Relaxed surfaces of SrCd (Pm-3m)

Miller indices refer to the conventional cell with roughly a = 4.0 Å. A slab's termination, or an adsorbate's site, needn't be the most stable one. Unless it was free, the lattice is the bulk crystal's, which may come from another functional.

A (110) slab (3 Cd and 3 Sr atoms), relaxed in RPBE:
6
Lattice="4.1538 0 0 0 5.8744 0 0 0 21.2744" pbc="T T F"
Sr 0 0 7.725
Cd 2.077 2.937 7.821
Cd 2.077 0 10.637
Sr 0 2.937 10.637
Sr 0 0 13.549
Cd 2.077 2.937 13.454

A (110) slab with N added as an adsorbate (6 Cd, 1 N and 6 Sr atoms), relaxed in RPBE with the first 8 atoms held:
13
Lattice="4.1538 5.8744 0 -4.1538 5.8744 0 0 0 21.2744" pbc="T T F"
Sr 0 0 6.475
Sr 0 5.874 6.475
Cd -2.077 2.937 6.571
Cd 2.077 2.937 6.571
Sr 0 2.937 9.387
Cd -2.077 5.874 9.387
Cd 2.077 5.874 9.387
Sr 0 8.812 9.387
N 0 2.94 11.97
Cd -1.785 8.813 12.192
Cd 1.785 8.813 12.192
Sr 0 0.506 12.291
Sr 0 5.374 12.291

A (110) slab with N added as an adsorbate (6 Cd, 1 N and 6 Sr atoms), relaxed in RPBE with the first 8 atoms held:
13
Lattice="4.1538 5.8744 0 -4.1538 5.8744 0 0 0 21.2744" pbc="T T F"
Sr 0 0 6.475
Sr 0 5.874 6.475
Cd -2.077 2.937 6.571
Cd 2.077 2.937 6.571
Sr 0 2.937 9.387
Cd -2.077 5.874 9.387
Cd 2.077 5.874 9.387
Sr 0 8.812 9.387
N 2.077 5.874 11.654
Cd 2.077 3.078 12.317
Cd 2.077 8.671 12.317
Sr -4.056 5.874 12.398
Sr -0.098 5.874 12.398

A (110) slab with N added as an adsorbate (6 Cd, 1 N and 6 Sr atoms), relaxed in RPBE with the first 8 atoms held:
13
Lattice="4.1538 5.8744 0 -4.1538 5.8744 0 0 0 21.2744" pbc="T T F"
Sr 0 0 6.475
Sr 0 5.874 6.475
Cd -2.077 2.937 6.571
Cd 2.077 2.937 6.571
Sr 0 2.937 9.387
Cd -2.077 5.874 9.387
Cd 2.077 5.874 9.387
Sr 0 8.812 9.387
N -2.079 4.136 11.008
Cd 2.08 7.945 12.076
Cd -2.081 8.239 12.11
Sr -0.179 5.214 12.226
Sr 0.176 11.085 12.227

A (110) slab (6 Cd and 6 Sr atoms), relaxed in RPBE with the first 8 atoms held:
12
Lattice="4.1538 5.8744 0 -4.1538 5.8744 0 0 0 21.2744" pbc="T T F"
Sr 0 0 6.475
Sr 0 5.874 6.475
Cd -2.077 2.937 6.571
Cd 2.077 2.937 6.571
Sr 0 2.937 9.387
Cd -2.077 5.874 9.387
Cd 2.077 5.874 9.387
Sr 0 8.812 9.387
Cd -2.066 2.944 12.238
Cd 2.066 2.944 12.238
Sr 0 5.886 12.31
Sr 0 11.747 12.31
